Relaxed point defects in Sr2Ta2O7 (Fd-3m)

Each is one defect in a periodic cell, named by the atoms that it adds and removes. Nearby atoms may have rearranged, and its site needn't be the most stable one. Unless it was free, the lattice is the bulk crystal's, which may come from another functional.

One O vacancy (O55Sr16Ta16, charge +2), relaxed in r2SCAN:
87
Lattice="0 10.6395 0 -10.6395 0 0 0 0 10.6395" pbc="T T T"
Ta -5.322 0.002 0.001
Ta -2.659 2.658 0.004
Sr -5.313 5.326 -0.001
Ta 0 5.32 0.002
Sr -2.668 7.974 0
O -1.318 3.976 0.678
O -6.664 9.322 0.679
O -6.072 1.33 1.329
O -1.915 1.329 1.329
O -3.991 3.307 1.329
O -9.31 4.567 1.33
O -7.333 6.649 1.33
O -3.99 6.65 1.331
O -0.647 6.649 1.329
O -9.311 8.725 1.329
O -3.991 9.993 1.329
O -6.665 3.975 1.979
O -1.319 9.322 1.979
Ta -5.324 2.659 2.661
Sr -0.037 2.697 2.695
Ta -7.982 5.316 2.66
Sr -2.666 5.326 2.66
Ta -10.636 7.985 2.659
Sr -5.315 7.972 2.661
Sr -7.942 10.603 2.696
Ta -2.66 10.637 2.662
O -3.991 1.33 3.305
O -9.311 6.649 3.305
O -1.279 3.937 3.938
O -6.703 9.361 3.938
O -1.318 0.679 3.976
O -6.663 1.981 3.977
O -8.659 3.977 3.977
O -4.664 3.984 3.985
O -6.656 5.976 3.985
O -1.326 7.321 3.985
O -9.961 9.322 3.976
O -3.319 9.314 3.985
O -9.31 1.33 4.571
O -3.99 6.649 4.653
Sr -5.315 -0.001 5.327
Ta -0.001 0.003 5.319
Ta -7.981 2.659 5.32
Sr -2.667 2.661 5.325
Ta -5.321 5.32 5.32
Sr 0 5.325 5.327
Sr -7.98 7.973 5.326
Ta -2.656 7.977 5.319
O -6.655 3.984 5.979
O -1.326 9.315 5.978
O -7.333 1.329 6.649
O -3.99 1.33 6.649
O -0.646 1.33 6.648
O -9.31 3.307 6.649
O -3.99 4.653 6.649
O -1.994 6.649 6.65
O -5.987 6.65 6.649
O -3.99 8.646 6.65
O -9.31 9.993 6.648
O -9.309 6.649 6.65
O -1.326 3.984 7.322
O -6.656 9.314 7.322
Ta -7.983 0 7.983
Sr -2.667 0.001 7.973
Sr -5.314 2.66 7.973
Ta -0.002 2.662 7.984
Sr -7.979 5.326 7.973
Ta -2.663 5.318 7.982
Ta -5.319 7.983 7.977
Sr -0.001 7.971 7.973
O -3.99 6.65 8.647
O -9.311 1.329 8.727
O -6.664 0.68 9.322
O -1.318 1.981 9.322
O -9.959 3.975 9.323
O -3.319 3.985 9.314
O -1.325 5.976 9.315
O -6.655 7.32 9.314
O -8.659 9.322 9.322
O -4.664 9.314 9.315
O -6.702 3.937 9.36
O -1.28 9.359 9.359
O -3.991 1.33 9.992
O -9.31 6.648 9.992
Sr -7.945 2.696 10.602
Ta -7.976 7.979 10.638
Sr -0.038 10.602 10.6

One O vacancy (O55Sr16Ta16, charge +1, atomic moments summing to 0.3 μB), relaxed in r2SCAN:
87
Lattice="0 10.6395 0 -10.6395 0 0 0 0 10.6395" pbc="T T T"
Ta -5.321 0.001 0
Ta -2.66 2.659 0.002
Ta 0 5.32 0.001
Ta -7.978 7.978 -0.001
O -1.323 3.981 0.672
O -6.659 9.317 0.672
O -6.029 1.331 1.328
O -1.956 1.329 1.329
O -3.99 3.315 1.33
O -9.309 4.61 1.329
O -7.325 6.65 1.33
O -3.99 6.65 1.331
O -0.655 6.649 1.329
O -9.311 8.684 1.33
O -3.991 9.985 1.329
O -6.657 3.983 1.986
O -1.324 9.316 1.987
Ta -2.661 -0.001 2.661
Ta -5.322 2.659 2.66
Sr -0.021 2.678 2.679
Ta -7.981 5.318 2.659
Sr -2.662 5.321 2.661
Ta -10.638 7.982 2.659
Sr -5.319 7.977 2.662
Sr -7.961 10.619 2.679
O -3.99 1.33 3.314
O -9.31 6.649 3.314
O -1.323 0.672 3.982
O -6.658 1.988 3.981
O -8.652 3.982 3.982
O -4.661 3.986 3.988
O -1.3 3.96 3.959
O -6.653 5.979 3.988
O -1.328 7.319 3.987
O -9.967 9.316 3.982
O -6.68 9.34 3.959
O -3.321 9.312 3.987
O -9.31 1.329 4.612
O -3.991 6.649 4.655
Ta 0 0.002 5.32
Ta -7.981 2.659 5.321
Sr -2.663 2.662 5.322
Ta -5.321 5.32 5.32
Sr -0.001 5.321 5.322
Sr -7.979 7.978 5.322
Ta -2.658 7.978 5.319
Sr -5.319 10.638 5.322
O -6.654 3.986 5.982
O -1.328 9.312 5.98
O -7.325 1.329 6.648
O -3.99 1.329 6.649
O -0.655 1.33 6.648
O -9.31 3.315 6.649
O -3.991 4.653 6.65
O -9.31 6.65 6.649
O -5.987 6.65 6.649
O -1.996 6.649 6.65
O -3.99 8.644 6.65
O -9.31 9.984 6.649
O -1.329 3.986 7.32
O -6.653 9.311 7.32
Ta -7.982 0.001 7.981
Sr -2.662 -0.001 7.977
Sr -5.319 2.66 7.978
Ta -0.001 2.661 7.982
Sr -7.979 5.321 7.978
Ta -2.662 5.319 7.981
Ta -5.319 7.981 7.978
Sr -0.001 7.976 7.977
O -3.99 6.65 8.647
O -9.309 1.331 8.686
O -6.657 0.673 9.315
O -1.323 1.987 9.317
O -9.966 3.983 9.316
O -6.68 3.959 9.339
O -3.322 3.987 9.313
O -1.328 5.978 9.312
O -6.653 7.318 9.312
O -8.652 9.317 9.317
O -4.661 9.311 9.313
O -1.301 9.339 9.337
O -3.99 1.329 9.984
O -9.31 6.649 9.984
Sr -7.961 2.679 10.62
Sr -5.318 5.321 10.638
Sr -2.663 7.977 10.638
Sr -0.021 10.618 10.62

One Sr vacancy (O56Sr15Ta16, charge -2), loosely relaxed in r2SCAN:
87
Lattice="0 10.6395 0 -10.6395 0 0 0 0 10.6395" pbc="T T T"
Ta -2.652 2.657 0.001
Sr -2.582 8.058 0.052
O -1.332 3.996 0.662
O -6.642 9.307 0.663
O -5.976 1.326 1.321
O -4.007 3.343 1.324
O -9.314 4.663 1.322
O -7.297 6.632 1.323
O -0.664 6.646 1.331
O -3.982 6.659 1.325
O -3.993 9.976 1.332
O -9.267 1.375 1.37
O -2.075 1.375 1.372
O -9.263 8.564 1.371
O -6.649 3.991 2.001
O -1.376 9.263 2.079
Ta -2.648 0.006 2.648
Sr -0.055 2.584 2.582
Ta -10.632 7.991 2.641
Sr -8.055 10.584 2.578
Ta -5.329 2.653 2.652
Ta -7.986 5.313 2.652
Sr -2.659 5.32 2.656
Sr -5.319 7.981 2.659
O -4.008 1.326 3.342
O -9.313 6.632 3.342
O -1.333 0.666 3.993
O -6.649 2.003 3.986
O -8.636 3.99 3.985
O -4.652 3.99 3.989
O -1.324 3.985 3.979
O -6.647 5.986 3.989
O -1.326 7.297 4.006
O -9.973 9.306 3.993
O -6.657 9.315 3.981
O -3.341 9.314 4.006
O -9.313 1.325 4.66
O -3.989 6.649 4.651
Ta -10.636 0 5.317
Sr -5.317 0 5.318
Ta -7.987 2.654 5.312
Sr -2.657 2.661 5.315
Sr -10.637 5.321 5.318
Ta -5.318 5.321 5.318
Sr -7.978 7.979 5.318
Ta -2.647 7.988 5.318
O -6.646 3.991 5.983
O -1.322 9.316 5.974
O -7.295 1.327 6.628
O -0.664 1.335 6.643
O -9.309 3.344 6.628
O -3.988 4.653 6.646
O -5.984 6.65 6.646
O -2.001 6.651 6.647
O -3.988 8.638 6.648
O -9.303 9.975 6.642
O -3.98 1.327 6.658
O -9.314 6.66 6.657
O -1.324 4.009 7.293
O -6.63 9.314 7.293
Ta -7.988 0.002 7.99
Sr -5.32 2.663 7.98
Ta -0.003 2.653 7.985
Sr -7.978 5.321 7.973
Ta -2.652 5.334 7.983
Ta -5.306 7.993 7.977
Sr -2.577 0.055 8.055
Sr -10.584 8.06 8.058
O -9.261 1.379 8.557
O -3.989 6.65 8.634
O -6.643 0.665 9.303
O -1.373 2.079 9.262
O -9.973 3.995 9.303
O -6.658 3.985 9.311
O -3.339 4.009 9.311
O -1.323 5.977 9.313
O -6.63 7.298 9.312
O -8.561 9.266 9.262
O -4.662 9.315 9.314
O -1.372 9.268 9.265
O -3.991 1.334 9.971
O -9.303 6.646 9.972
Ta -5.315 0.003 10.638
Sr -8.054 2.582 10.583
Ta -10.636 5.322 10.635
Sr -5.318 5.32 10.637
Ta -7.978 7.988 10.633

One Sr vacancy (O56Sr15Ta16, charge -1, atomic moments summing to 0.8 μB), relaxed in r2SCAN:
87
Lattice="0 10.6395 0 -10.6395 0 0 0 0 10.6395" pbc="T T T"
Sr -2.595 8.045 0.065
O -1.331 3.996 0.666
O -6.643 9.308 0.665
O -5.99 1.324 1.321
O -4.009 3.343 1.323
O -9.315 4.649 1.322
O -7.296 6.63 1.323
O -0.665 6.649 1.327
O -3.974 6.664 1.323
O -3.99 9.974 1.328
O -9.3 1.336 1.39
O -2.071 1.378 1.372
O -9.261 8.567 1.372
O -6.654 3.985 2
O -1.377 9.262 2.071
Ta -2.647 0.005 2.648
Sr -0.065 2.604 2.581
Ta -10.633 7.992 2.644
Sr -8.035 10.572 2.582
Ta -5.328 2.653 2.653
Ta -7.986 5.313 2.652
Sr -2.662 5.325 2.665
Sr -5.314 7.976 2.665
O -4.008 1.325 3.344
O -9.314 6.631 3.345
O -1.331 0.671 3.991
O -6.652 1.999 3.983
O -8.64 3.987 3.984
O -4.65 3.989 3.989
O -1.302 3.964 3.964
O -6.649 5.989 3.989
O -1.324 7.295 4.006
O -9.969 9.307 3.991
O -6.674 9.337 3.964
O -3.344 9.316 4.006
O -9.314 1.325 4.655
O -3.989 6.65 4.651
Ta -10.637 0 5.318
Sr -5.319 0.001 5.317
Ta -7.988 2.652 5.312
Sr -2.661 2.662 5.319
Ta -5.317 5.321 5.318
Sr 0.001 5.321 5.316
Sr -7.977 7.98 5.318
Ta -2.646 7.989 5.319
O -6.648 3.991 5.984
O -1.323 9.317 5.98
O -7.293 1.326 6.629
O -0.667 1.334 6.643
O -9.312 3.347 6.629
O -3.987 4.653 6.646
O -5.987 6.652 6.645
O -9.305 9.971 6.643
O -3.963 1.303 6.67
O -9.334 6.675 6.671
O -1.996 6.655 6.651
O -3.984 8.643 6.65
O -1.321 4.011 7.29
O -6.628 9.316 7.291
Ta -7.989 0 7.988
Sr -5.32 2.666 7.969
Ta -0.004 2.651 7.986
Sr -7.971 5.317 7.97
Ta -2.651 5.332 7.982
Ta -5.308 7.991 7.978
Sr -2.602 0.072 8.051
Sr -10.567 8.038 8.051
O -9.26 1.38 8.565
O -3.983 6.656 8.635
O -1.337 9.303 9.241
O -6.646 0.667 9.307
O -1.375 2.074 9.263
O -9.971 3.992 9.307
O -6.663 3.973 9.313
O -3.34 4.012 9.312
O -1.321 5.992 9.313
O -6.627 7.299 9.312
O -8.565 9.264 9.263
O -4.646 9.318 9.314
O -3.993 1.334 9.97
O -9.305 6.646 9.97
Ta -5.316 0.002 10.637
Sr -8.046 2.595 10.573
Ta -2.654 2.659 10.638
Ta -10.636 5.321 10.636
Sr -5.319 5.321 10.636
Ta -7.977 7.984 10.634

One Sr vacancy (O56Sr15Ta16, charge -3, atomic moments summing to 0.8 μB), loosely relaxed in r2SCAN:
87
Lattice="0 10.6395 0 -10.6395 0 0 0 0 10.6395" pbc="T T T"
Sr -2.58 8.059 0.05
O -1.329 3.995 0.665
O -6.644 9.31 0.665
O -5.981 1.326 1.316
O -4.024 3.36 1.319
O -9.313 4.658 1.317
O -7.279 6.614 1.319
O -0.666 6.644 1.329
O -3.976 6.662 1.324
O -3.996 9.973 1.33
O -9.277 1.362 1.359
O -2.09 1.394 1.39
O -9.245 8.548 1.39
O -6.648 3.991 2.012
O -1.386 9.253 2.085
Ta -2.644 0 2.646
Sr -0.051 2.581 2.582
Ta -5.319 2.651 2.649
Ta -7.987 5.321 2.649
Ta -10.638 7.994 2.643
Sr -8.058 10.588 2.581
Sr -2.659 5.319 2.657
Sr -5.319 7.979 2.658
O -4.023 1.328 3.36
O -9.31 6.616 3.36
O -1.332 0.669 3.997
O -6.657 2.002 3.976
O -8.637 3.982 3.977
O -4.647 3.992 3.992
O -1.324 3.981 3.975
O -6.646 5.992 3.991
O -1.322 7.282 4.024
O -9.97 9.306 3.996
O -6.659 9.315 3.975
O -3.358 9.318 4.025
O -3.988 6.65 4.648
O -9.316 1.323 4.656
Ta -10.637 0 5.318
Sr -5.319 0.001 5.317
Ta -7.986 2.654 5.314
Sr -2.659 2.663 5.317
Sr -10.638 5.321 5.317
Ta -5.318 5.321 5.317
Sr -7.977 7.979 5.318
Ta -2.649 7.988 5.319
O -6.648 3.992 5.986
O -1.32 9.319 5.979
O -7.279 1.324 6.609
O -0.667 1.336 6.638
O -9.315 3.36 6.61
O -3.99 4.649 6.643
O -5.99 6.649 6.643
O -9.304 9.972 6.638
O -3.978 1.327 6.66
O -9.312 6.661 6.661
O -2 6.66 6.658
O -3.979 8.64 6.658
O -1.325 4.026 7.275
O -6.613 9.313 7.275
Ta -7.991 0.005 7.989
Ta -10.637 2.648 7.988
Sr -5.318 2.663 7.977
Sr -7.976 5.321 7.977
Ta -2.649 5.322 7.985
Ta -5.317 7.992 7.983
Sr -2.578 0.052 8.053
Sr -10.586 8.061 8.054
O -9.25 1.389 8.55
O -3.988 6.651 8.623
O -1.391 2.094 9.244
O -8.546 9.248 9.243
O -6.64 0.668 9.305
O -9.97 3.998 9.305
O -6.66 3.979 9.312
O -3.357 4.028 9.315
O -1.323 5.983 9.318
O -6.611 7.281 9.315
O -4.656 9.315 9.319
O -1.36 9.28 9.277
O -3.992 1.331 9.969
O -9.307 6.647 9.969
Ta -5.317 0.001 10.637
Sr -8.056 2.582 10.584
Ta -2.643 2.647 10.637
Ta -10.637 5.321 10.636
Sr -5.318 5.321 10.637
Ta -7.991 7.996 10.635

One Ta vacancy (O56Sr16Ta15, charge -5), loosely relaxed in r2SCAN:
87
Lattice="0 10.6395 0 -10.6395 0 0 0 0 10.6395" pbc="T T T"
Ta -5.319 0 0
Sr 0.001 -0.001 0
Sr -7.969 2.669 0.016
Ta -2.67 2.671 0
Ta -10.638 5.32 0
Sr -5.319 5.319 -0.001
Ta -7.967 7.968 0
O -1.32 3.973 0.684
O -6.666 9.318 0.684
O -9.316 1.323 1.324
O -5.996 1.302 1.304
O -1.978 1.334 1.334
O -4.016 3.308 1.263
O -9.336 4.643 1.304
O -7.33 6.622 1.263
O -3.989 6.648 1.312
O -0.684 6.669 1.319
O -9.304 8.66 1.334
O -3.97 9.955 1.319
O -6.661 3.977 1.965
O -1.333 9.305 1.978
Sr -7.968 0.017 2.67
Ta -2.67 0 2.671
Sr -10.622 2.67 2.67
Ta -5.299 2.723 2.722
Ta -7.915 5.339 2.722
Sr -2.747 5.319 2.75
Sr -5.321 7.89 2.748
Ta 0.001 7.968 2.671
O -4.016 1.262 3.305
O -9.376 6.622 3.305
O -4.468 3.854 3.855
O -6.785 6.17 3.855
O -1.319 0.685 3.972
O -6.657 1.969 3.982
O -8.67 3.981 3.982
O -1.309 3.989 3.991
O -1.261 7.332 4.017
O -9.954 9.319 3.972
O -6.649 9.329 3.99
O -3.306 9.377 4.017
O -3.852 6.787 4.466
O -9.336 1.302 4.642
Ta -10.638 0 5.32
Sr -5.319 -0.001 5.32
Ta -7.917 2.721 5.34
Sr -2.748 2.747 5.319
Sr 0 5.319 5.32
Sr -7.892 7.891 5.319
Ta -2.72 7.918 5.3
O -1.302 9.337 5.997
O -6.785 3.854 6.173
O -7.331 1.263 6.624
O -3.989 1.309 6.649
O -9.376 3.307 6.623
O -9.329 6.649 6.649
O -0.684 1.32 6.668
O -1.968 6.657 6.658
O -3.98 8.671 6.658
O -9.319 9.955 6.668
O -3.852 4.468 6.785
O -6.17 6.787 6.784
O -1.26 4.018 7.336
O -6.621 9.378 7.336
Sr -5.317 2.748 7.89
Sr -7.89 5.322 7.891
Ta -2.723 5.3 7.917
Ta -5.339 7.916 7.918
Ta -7.967 0 7.968
Ta -10.638 2.671 7.969
Sr -0.015 7.969 7.97
Sr -2.669 10.624 7.97
O -9.304 1.334 8.662
O -3.977 6.662 8.674
O -6.668 0.685 9.321
O -1.334 1.979 9.306
O -9.954 3.97 9.322
O -6.648 3.99 9.327
O -1.302 5.996 9.336
O -8.659 9.305 9.306
O -4.642 9.337 9.337
O -1.323 9.315 9.315
O -3.307 4.018 9.377
O -6.621 7.331 9.376
O -3.972 1.321 9.956
O -9.317 6.666 9.956
Sr -2.669 7.97 10.624

One interstitial Sr atom (O56Sr17Ta16, charge +2), loosely relaxed in r2SCAN:
89
Lattice="0 10.6395 0 -10.6395 0 0 0 0 10.6395" pbc="T T T"
Sr -0.046 0.032 0.013
Sr -5.286 5.272 0.011
Ta -0.058 5.261 0.067
O -6.686 9.271 0.609
O -1.396 3.924 0.72
O -2.113 1.201 1.182
O -4.12 3.204 1.179
O -6.08 1.267 1.252
O -9.316 1.35 1.331
O -3.968 6.642 1.33
O -7.307 6.652 1.302
O -9.305 8.652 1.302
O -4.049 9.877 1.252
O -9.319 4.681 1.383
O -0.637 6.642 1.382
O -6.706 3.967 1.954
O -1.35 9.254 1.955
Ta -2.752 10.457 2.548
Ta -5.505 2.568 2.55
Sr -5.383 7.965 2.601
Sr -7.992 10.576 2.602
Ta -7.943 5.386 2.661
Ta -10.572 8.018 2.66
Sr -10.218 2.798 2.777
Sr -2.461 2.86 2.836
Sr -2.517 5.744 2.778
O -4.114 1.203 3.189
O -9.253 6.706 3.349
O -1.394 0.745 3.906
O -6.707 1.971 3.948
O -4.576 3.923 3.902
O -6.561 5.978 3.939
O -3.346 9.252 3.948
O -9.978 9.399 3.94
O -8.558 4.069 4.049
O -1.248 7.402 4.049
O -6.627 9.33 3.959
O -1.197 4.122 4.099
O -9.318 1.402 4.659
O -3.916 6.64 4.658
Ta -0.058 0.089 5.239
Ta -5.23 5.262 5.24
Sr -5.285 0.032 5.252
Sr -7.939 8.02 5.313
Ta -7.941 2.68 5.367
Sr -10.521 5.437 5.42
Ta -2.638 8.018 5.366
Sr -2.517 2.798 5.719
O -6.56 3.959 5.956
O -1.359 9.398 5.957
O -7.307 1.321 6.632
O -3.967 1.351 6.615
O -0.637 1.402 6.622
O -3.915 4.68 6.619
O -5.935 6.61 6.591
O -3.997 8.652 6.631
O -9.348 10.022 6.593
O -9.252 3.367 6.686
O -9.215 6.741 6.723
O -1.952 6.706 6.685
O -6.679 9.278 7.274
O -1.248 4.069 7.382
Sr -5.381 2.616 7.942
Ta -5.368 7.93 7.911
Ta -8.03 10.589 7.91
Sr -2.702 10.577 7.944
Ta -10.573 2.68 7.997
Sr -7.938 5.331 7.998
Ta -2.639 5.385 7.996
Sr -10.626 8.017 7.998
O -9.305 1.324 8.636
O -3.995 6.652 8.635
O -1.351 1.971 9.232
O -3.347 3.967 9.23
O -6.687 0.634 9.253
O -6.627 3.977 9.307
O -6.68 7.289 9.258
O -8.669 9.278 9.259
O -4.684 9.27 9.253
O -1.339 9.33 9.307
O -9.979 3.959 9.379
O -1.36 5.978 9.378
O -4.049 1.268 9.851
O -9.348 6.61 9.997
Ta -2.754 2.565 10.432
Ta -5.409 10.55 10.531
Sr -7.992 2.622 10.557
Ta -8.03 7.927 10.57
Sr -2.697 7.966 10.555

One interstitial Sr atom (O56Sr17Ta16, charge +1, atomic moments summing to 0.8 μB), loosely relaxed in r2SCAN:
89
Lattice="0 10.6395 0 -10.6395 0 0 0 0 10.6395" pbc="T T T"
Sr -0.052 0.032 0.012
Sr -5.286 5.266 0.012
Ta -0.06 5.259 0.077
O -6.686 9.272 0.609
O -1.396 3.923 0.717
O -2.105 1.201 1.146
O -4.118 3.213 1.146
O -6.089 1.269 1.227
O -4.048 9.869 1.227
O -9.324 1.349 1.333
O -3.969 6.635 1.333
O -7.303 6.657 1.299
O -9.3 8.655 1.299
O -9.322 4.67 1.377
O -0.649 6.637 1.376
O -6.705 3.987 1.96
O -1.331 9.254 1.96
Ta -5.492 2.558 2.553
Sr -5.376 7.97 2.598
Ta -2.761 10.467 2.552
Sr -7.988 10.583 2.598
Ta -7.932 5.38 2.659
Ta -10.578 8.027 2.659
Sr -10.229 2.795 2.785
Sr -2.497 2.822 2.834
Sr -2.523 5.73 2.784
O -4.15 1.168 3.186
O -9.259 6.699 3.337
O -1.374 0.766 3.917
O -4.554 3.945 3.916
O -6.713 1.974 3.963
O -6.566 5.994 3.957
O -3.344 9.245 3.962
O -6.63 9.328 3.956
O -9.964 9.392 3.956
O -8.57 4.079 4.06
O -1.212 4.106 4.089
O -1.239 7.389 4.06
O -9.315 1.4 4.662
O -3.917 6.643 4.661
Ta -0.057 0.084 5.237
Ta -5.235 5.262 5.238
Sr -5.293 0.024 5.256
Sr -7.94 8.018 5.309
Ta -7.932 2.676 5.358
Sr -10.523 5.435 5.4
Ta -2.642 8.026 5.357
Sr -2.515 2.803 5.725
O -6.558 3.964 5.964
O -1.354 9.4 5.963
O -7.306 1.324 6.642
O -3.968 1.35 6.607
O -0.636 1.4 6.625
O -3.918 4.682 6.625
O -5.942 6.619 6.598
O -3.994 8.651 6.642
O -9.339 10.016 6.598
O -9.255 3.371 6.688
O -9.222 6.735 6.719
O -1.948 6.704 6.688
O -6.679 9.279 7.274
O -1.245 4.073 7.38
Sr -5.376 2.62 7.943
Ta -5.365 7.932 7.915
Ta -8.027 10.593 7.915
Sr -2.699 10.581 7.943
Ta -10.564 2.683 7.994
Sr -7.937 5.333 7.998
Ta -2.635 5.394 7.994
Sr -10.625 8.02 7.998
O -9.305 1.321 8.645
O -3.997 6.653 8.645
O -1.351 1.973 9.219
O -3.345 3.967 9.219
O -4.682 9.273 9.25
O -6.685 0.636 9.25
O -6.632 3.976 9.304
O -6.679 7.288 9.262
O -8.67 9.278 9.262
O -1.341 9.326 9.303
O -9.976 3.959 9.379
O -1.359 5.982 9.379
O -4.049 1.268 9.83
O -9.347 6.611 9.995
Ta -2.753 2.565 10.428
Ta -5.401 10.558 10.539
Sr -7.988 2.624 10.571
Ta -8.029 7.928 10.574
Sr -2.694 7.97 10.571

One interstitial Ta atom (O56Sr16Ta17, charge +5), loosely relaxed in r2SCAN:
89
Lattice="0 10.6395 0 -10.6395 0 0 0 0 10.6395" pbc="T T T"
Ta -10.605 5.358 0.037
O -6.66 9.297 0.656
O -1.525 3.807 0.877
O -9.247 1.292 1.291
O -5.955 1.326 1.336
O -1.975 1.346 1.35
O -3.992 3.349 1.334
O -7.336 6.654 1.317
O -4.03 6.713 1.287
O -9.302 8.626 1.318
O -3.991 10.007 1.337
O -9.342 4.662 1.388
O -0.657 6.625 1.385
O -6.722 3.983 1.936
O -1.333 9.248 1.937
Ta -2.586 2.76 2.491
Ta -5.595 2.67 2.648
Sr -5.403 7.984 2.639
Sr -7.975 10.557 2.64
Sr -10.169 2.678 2.715
Ta -7.974 5.399 2.682
Sr -2.638 5.805 2.712
Ta -10.559 7.991 2.682
Ta -2.647 10.374 2.651
O -3.836 1.484 3.268
O -9.292 6.669 3.373
O -1.582 3.746 3.681
O -1.357 0.765 3.888
O -4.543 3.96 3.871
O -6.587 5.964 3.944
O -9.99 9.372 3.947
O -6.672 1.945 3.999
O -8.588 4.037 4.034
O -1.281 7.377 4.033
O -6.654 9.305 4.021
O -3.372 9.291 4
O -9.287 1.385 4.67
O -3.935 6.673 4.667
Ta -0.009 0.074 5.277
Ta -5.243 5.311 5.273
Sr -0.013 5.308 5.288
Ta -7.948 2.69 5.393
Sr -7.978 7.98 5.352
Ta -2.629 8.014 5.392
Sr -5.342 10.618 5.364
Sr -2.625 2.688 5.685
O -6.564 3.969 5.94
O -1.348 9.392 5.947
O -0.636 1.403 6.603
O -3.914 4.681 6.596
O -9.38 6.578 6.572
O -5.943 6.627 6.607
O -9.329 10.012 6.612
O -7.313 1.342 6.663
O -4.009 1.311 6.692
O -9.265 3.397 6.668
O -1.923 6.693 6.665
O -3.977 8.647 6.662
O -1.278 4.04 7.319
O -6.663 9.295 7.301
Ta -10.551 2.695 7.948
Sr -7.952 5.37 7.945
Ta -2.624 5.407 7.944
Sr -10.589 8.007 7.946
Ta -5.349 7.953 7.943
Ta -8.005 10.609 7.944
Sr -5.41 2.649 7.954
Sr -2.671 10.549 7.956
O -9.3 1.34 8.617
O -3.98 6.656 8.615
O -1.338 1.92 9.195
O -3.399 3.98 9.19
O -6.66 0.651 9.306
O -6.666 4.024 9.286
O -6.671 7.306 9.282
O -8.652 9.289 9.284
O -4.667 9.296 9.305
O -1.294 9.294 9.287
O -10.057 3.934 9.398
O -1.386 5.903 9.394
O -3.995 1.322 9.958
O -9.346 6.612 9.989
Ta -2.671 2.651 10.256
Sr -7.989 2.643 10.538
Sr -2.676 7.971 10.538
Sr -5.343 5.35 10.608
Ta -7.973 7.985 10.61
Sr -10.608 10.616 10.609
Ta -5.366 10.591 10.577

One interstitial Ta atom (O56Sr16Ta17, charge +4, atomic moments summing to 0.8 μB), loosely relaxed in r2SCAN:
89
Lattice="0 10.6395 0 -10.6395 0 0 0 0 10.6395" pbc="T T T"
Ta -10.625 5.339 0.045
O -6.663 9.292 0.649
O -1.51 3.829 0.846
O -9.257 1.293 1.298
O -5.972 1.314 1.329
O -1.994 1.342 1.287
O -4.003 3.308 1.28
O -7.33 6.651 1.314
O -4.025 6.7 1.298
O -9.306 8.632 1.313
O -3.999 10 1.331
O -9.341 4.656 1.384
O -0.664 6.629 1.381
O -6.706 3.984 1.96
O -1.334 9.269 1.965
Ta -2.586 2.752 2.526
Ta -5.524 2.657 2.637
Sr -5.391 7.993 2.638
Ta -2.658 10.464 2.642
Sr -7.968 10.562 2.638
Sr -10.2 2.684 2.719
Ta -7.967 5.39 2.678
Sr -2.628 5.762 2.717
Ta -10.573 8.004 2.676
O -3.915 1.422 3.311
O -9.296 6.668 3.356
O -1.58 3.732 3.746
O -1.32 0.757 3.903
O -4.55 3.997 3.879
O -6.677 1.966 3.988
O -8.601 4.04 4.034
O -6.597 5.979 3.953
O -1.28 7.365 4.032
O -6.652 9.305 4.017
O -3.348 9.296 3.989
O -9.974 9.361 3.958
O -9.28 1.377 4.666
O -3.941 6.681 4.661
Ta -0.002 0.068 5.279
Ta -5.246 5.314 5.27
Sr -0.012 5.31 5.28
Sr -7.978 7.98 5.343
Sr -5.33 10.631 5.336
Ta -7.934 2.684 5.371
Ta -2.636 8.032 5.366
Sr -2.625 2.687 5.701
O -6.567 3.976 5.947
O -1.34 9.387 5.957
O -0.631 1.397 6.608
O -3.918 4.685 6.599
O -9.377 6.582 6.575
O -5.948 6.634 6.612
O -9.32 10.005 6.618
O -7.309 1.341 6.659
O -4.016 1.302 6.702
O -9.263 3.389 6.662
O -1.933 6.696 6.657
O -3.979 8.651 6.657
O -1.272 4.046 7.315
O -6.659 9.299 7.301
Ta -10.545 2.697 7.946
Sr -7.956 5.365 7.949
Ta -2.623 5.414 7.94
Sr -10.595 8.001 7.95
Ta -5.345 7.956 7.944
Ta -8 10.613 7.946
Sr -5.413 2.646 7.959
Sr -2.674 10.544 7.962
O -9.295 1.342 8.622
O -3.978 6.661 8.62
O -1.338 1.929 9.182
O -3.391 3.981 9.18
O -6.663 0.652 9.306
O -6.669 4.022 9.291
O -6.674 7.304 9.279
O -8.653 9.286 9.282
O -4.667 9.291 9.306
O -1.296 9.289 9.293
O -10.048 3.94 9.39
O -1.38 5.915 9.385
O -4.001 1.314 9.936
O -9.353 6.607 9.999
Ta -2.672 2.649 10.268
Sr -7.984 2.644 10.558
Sr -5.328 5.334 10.613
Ta -7.979 7.979 10.61
Sr -2.676 7.978 10.561
Sr -10.623 10.632 10.611
Ta -5.359 10.596 10.584
